Relaxed structures: Im-3 IrAs3(100) on I4/mmm Sr3Ti2O7(001)

1 cell of IrAs3(100) on 5 of Sr3Ti2O7(001), with [010] along [2-10]; the film is strained by +2.6% and +2.6% in the plane and −1.1% along its normal. The learned potential PET-MAD placed the film on the substrate, for up to three pairs of terminations. DFT then relaxed up to 6 Å on each side of the interface, with the rest of the substrate held and the rest of the film rigid, and the same atoms of each slab alone.

The interface (72 As, 24 Ir, 70 O, 30 Sr and 20 Ti atoms), relaxed in r2SCAN+rVV10:
216
Lattice="3.896 7.7921 0 -7.7921 3.896 0 0 0 60.48" pbc="T T F"
O -3.9 3.893 7.832
O -0.004 3.893 7.832
O -3.9 7.789 7.832
O -0.004 7.789 7.832
O 3.892 7.789 7.832
Sr -1.94 1.952 8.032
Sr -5.836 5.848 8.032
Sr -1.94 5.848 8.032
Sr 1.956 5.848 8.032
Sr -1.94 9.744 8.032
Ti -7.787 3.898 9.741
Ti -3.891 3.898 9.741
Ti 0.005 3.898 9.741
Ti -3.891 7.794 9.741
Ti 0.005 7.794 9.741
O -0.001 1.946 9.78
O -5.845 3.894 9.78
O -1.949 3.894 9.78
O 1.947 3.894 9.78
O -3.897 5.842 9.78
O -0.001 5.842 9.78
O -1.949 7.79 9.78
O 1.947 7.79 9.78
O -3.897 9.738 9.78
O -0.001 9.738 9.78
O -3.898 3.894 11.748
O -0.002 3.894 11.748
O -3.898 7.79 11.748
O -0.002 7.79 11.748
O 3.894 7.79 11.748
Sr -1.943 1.949 11.763
Sr -5.839 5.845 11.763
Sr -1.943 5.845 11.763
Sr 1.953 5.845 11.763
Sr -1.943 9.741 11.763
Ti 0 0 13.717
O -3.896 1.948 13.688
O 0 1.948 13.688
O -5.844 3.896 13.688
Ti -3.896 3.896 13.717
O -1.948 3.896 13.688
Ti 0 3.896 13.717
O 1.948 3.896 13.688
O -3.896 5.844 13.688
O 0 5.844 13.688
Ti -3.896 7.792 13.717
O -1.948 7.792 13.688
Ti 0 7.792 13.717
O 1.948 7.792 13.688
O -3.896 9.74 13.688
Sr -1.948 1.948 15.486
Sr -5.844 5.844 15.486
Sr -1.948 5.844 15.486
Sr 1.948 5.844 15.486
Sr -1.948 9.74 15.486
O 0 0 15.674
O -3.896 3.896 15.674
O 0 3.896 15.674
O -3.896 7.792 15.674
O 0 7.792 15.674
O -1.948 1.948 17.961
O -5.844 5.844 17.961
O -1.948 5.844 17.961
O 1.948 5.844 17.961
O -1.948 9.74 17.961
Sr 0 0 18.149
Sr -3.896 3.896 18.149
Sr 0 3.896 18.149
Sr -3.896 7.792 18.149
Sr 0 7.792 18.149
O -3.896 1.948 19.947
Ti -1.948 1.948 19.918
O 0 1.948 19.947
O -5.844 3.896 19.947
O -1.948 3.896 19.947
O 1.948 3.896 19.947
Ti -5.844 5.844 19.918
O -3.896 5.844 19.947
Ti -1.948 5.844 19.918
O 0 5.844 19.947
Ti 1.948 5.844 19.918
O -1.948 7.792 19.947
O 1.948 7.792 19.947
O -3.896 9.74 19.947
Ti -1.948 9.74 19.918
O -5.869 5.818 21.848
Sr -0.002 0.006 21.915
O -2.031 1.887 21.935
Sr 0.03 3.921 21.912
Sr -3.912 3.951 21.894
O -1.967 5.896 21.867
O 1.996 5.912 21.881
Sr 0.003 7.723 21.9
Sr -3.919 7.773 21.915
O -1.903 9.715 21.949
O -5.826 7.792 23.745
Ti -1.976 1.945 23.817
O -0.051 1.958 23.823
O -5.834 3.888 23.82
O -1.999 3.89 23.764
O -0.008 5.834 23.772
O -3.913 5.857 23.816
Ti -1.921 9.747 23.824
Ti -5.859 5.846 23.884
Ti -1.988 5.813 23.877
Ti 1.98 5.823 23.93
O -3.857 9.773 23.949
O -1.981 7.826 23.957
O 1.939 7.825 24.017
O -0.01 9.718 24.054
Sr 0.033 3.911 25.665
O 1.898 5.693 25.75
O -5.915 5.848 25.706
O -1.958 5.778 25.741
Sr -0.107 7.469 25.662
Sr -7.76 3.938 25.765
Sr -3.871 4.045 25.771
Sr -3.963 7.777 25.816
O -1.82 2.307 25.961
O -1.969 10.008 26.044
As -2.448 1.378 27.435
As -1.19 9.687 27.713
As -4.997 6.048 28.636
As 0.474 3.329 28.725
As -4.803 9.465 29.249
As -3.768 11.539 29.256
Ir -1.339 1.785 29.547
Ir -5.266 3.668 29.52
Ir 0.619 5.561 29.697
Ir -3.352 7.563 29.694
As -2.897 3.546 30.31
As -1.767 5.771 30.345
As 0.751 7.965 30.34
As -1.561 9.102 30.435
As -5.684 4.834 31.643
As -0.148 2.072 31.671
As 1.007 4.381 31.688
As -4.541 7.145 31.67
As 0.795 7.946 32.85
As -2.911 3.505 32.934
As -1.781 5.758 32.944
As -1.56 9.121 32.896
Ir -1.373 1.713 33.746
Ir -5.268 3.659 33.745
Ir 0.577 5.608 33.745
Ir -3.321 7.554 33.745
As -7.629 3.817 34.545
As -4.856 9.345 34.545
As 0.366 3.277 34.608
As -5.058 5.989 34.609
As -2.591 1.361 35.847
As -4.836 2.47 35.847
As 0.139 6.798 35.846
As -2.106 7.905 35.847
As 0.365 3.277 37.084
As -7.627 3.816 37.148
As -5.059 5.99 37.084
As -4.857 9.346 37.147
Ir -1.373 1.71 37.947
Ir -5.268 3.66 37.947
Ir 0.576 5.607 37.946
Ir -3.321 7.557 37.948
As -2.909 3.501 38.747
As -1.785 5.765 38.747
As 0.786 7.937 38.811
As -1.582 9.121 38.81
As -0.158 2.061 40.048
As 1.008 4.418 40.049
As -5.705 4.851 40.048
As -4.539 7.205 40.048
As -2.909 3.502 41.348
As -1.783 5.764 41.35
As 0.785 7.938 41.286
As -1.583 9.121 41.285
Ir -1.373 1.713 42.15
Ir -5.268 3.659 42.148
Ir 0.577 5.608 42.148
Ir -3.321 7.554 42.149
As -7.629 3.817 42.949
As -4.856 9.345 42.948
As 0.366 3.277 43.012
As -5.058 5.989 43.013
As 0.139 6.798 44.25
As -2.106 7.905 44.25
As -2.591 1.361 44.25
As -4.836 2.47 44.251
As 0.365 3.277 45.487
As -5.059 5.99 45.488
As -7.627 3.816 45.552
As -4.857 9.346 45.55
Ir 0.576 5.607 46.35
Ir -1.373 1.71 46.35
Ir -5.268 3.66 46.35
Ir -3.321 7.557 46.351
As -2.909 3.501 47.15
As -1.785 5.765 47.15
As 0.772 7.937 47.251
As -1.574 9.113 47.25
As -0.146 2.104 48.401
As 1.009 4.412 48.418
As -5.688 4.879 48.401
As -4.543 7.192 48.417
As -1.789 5.753 49.75
As -2.911 3.507 49.76
As 0.755 7.959 49.761
As -1.549 9.112 49.761
Ir -1.294 1.717 50.407
Ir -5.313 3.727 50.408
Ir 0.579 5.575 50.528
Ir -3.354 7.54 50.53
As -4.82 9.432 50.882
As -3.776 11.52 50.909
As 0.447 3.207 51.275
As -5.17 6.018 51.27
As -0.085 6.683 52.67
As -2.087 7.685 52.684

The strained slab of Im-3 IrAs3(100) alone (72 As and 24 Ir atoms), relaxed in r2SCAN+rVV10:
96
Lattice="3.896 7.7921 0 -7.7921 3.896 0 0 0 38.4" pbc="T T F"
As -2.7 1.537 6.605
As -4.715 2.54 6.606
As 0.433 3.271 7.97
As -5.21 6.091 7.979
As -4.866 9.461 8.225
As -3.825 11.544 8.42
Ir -1.399 1.742 8.724
Ir -5.33 3.708 8.723
Ir 0.565 5.581 8.814
Ir -3.438 7.582 8.814
As -2.952 3.55 9.483
As -1.835 5.783 9.475
As 0.704 7.996 9.476
As -1.589 9.142 9.475
As -0.182 2.142 10.816
As 0.967 4.46 10.831
As -5.742 4.922 10.816
As -4.576 7.231 10.832
As 0.742 8.006 11.986
As -1.603 9.178 11.986
As -2.948 3.559 12.085
As -1.82 5.812 12.08
Ir -1.406 1.773 12.895
Ir -5.302 3.719 12.893
Ir 0.543 5.668 12.894
Ir -3.355 7.614 12.894
As -7.663 3.877 13.694
As -4.89 9.405 13.694
As 0.333 3.337 13.757
As -5.092 6.049 13.758
As -2.625 1.421 14.995
As -4.87 2.53 14.996
As 0.106 6.859 14.995
As -2.14 7.965 14.995
As 0.331 3.337 16.232
As -5.093 6.05 16.233
As -7.661 3.876 16.297
As -4.891 9.406 16.296
Ir -1.407 1.77 17.096
Ir -5.301 3.72 17.095
Ir 0.542 5.667 17.095
Ir -3.354 7.617 17.097
As -2.942 3.561 17.895
As -1.819 5.825 17.895
As 0.752 7.997 17.96
As -1.615 9.181 17.959
As -0.192 2.121 19.197
As 0.975 4.478 19.198
As -5.738 4.911 19.197
As -4.573 7.265 19.197
As 0.751 7.998 20.435
As -1.617 9.181 20.434
As -2.943 3.562 20.497
As -1.817 5.824 20.499
Ir -1.406 1.773 21.298
Ir -5.302 3.719 21.297
Ir 0.543 5.668 21.297
Ir -3.355 7.614 21.297
As -7.663 3.877 22.097
As -4.89 9.405 22.097
As 0.333 3.337 22.161
As -5.092 6.049 22.161
As -2.625 1.421 23.399
As -4.87 2.53 23.399
As 0.106 6.859 23.399
As -2.14 7.965 23.399
As 0.331 3.337 24.636
As -5.093 6.05 24.636
As -7.661 3.876 24.7
As -4.891 9.406 24.699
Ir -1.407 1.77 25.499
Ir -5.301 3.72 25.499
Ir 0.542 5.667 25.498
Ir -3.354 7.617 25.5
As -2.942 3.561 26.299
As -1.819 5.825 26.299
As 0.739 7.997 26.4
As -1.608 9.173 26.399
As -0.179 2.164 27.55
As -5.721 4.939 27.549
As 0.975 4.473 27.567
As -4.576 7.252 27.566
As -2.944 3.567 28.908
As -1.823 5.813 28.898
As 0.722 8.019 28.91
As -1.582 9.172 28.91
Ir -1.328 1.777 29.556
Ir -5.346 3.787 29.557
Ir 0.545 5.636 29.677
Ir -3.387 7.6 29.678
As -4.854 9.493 30.031
As -3.809 11.58 30.057
As 0.414 3.267 30.424
As -5.204 6.078 30.419
As -0.119 6.744 31.819
As -2.121 7.745 31.832
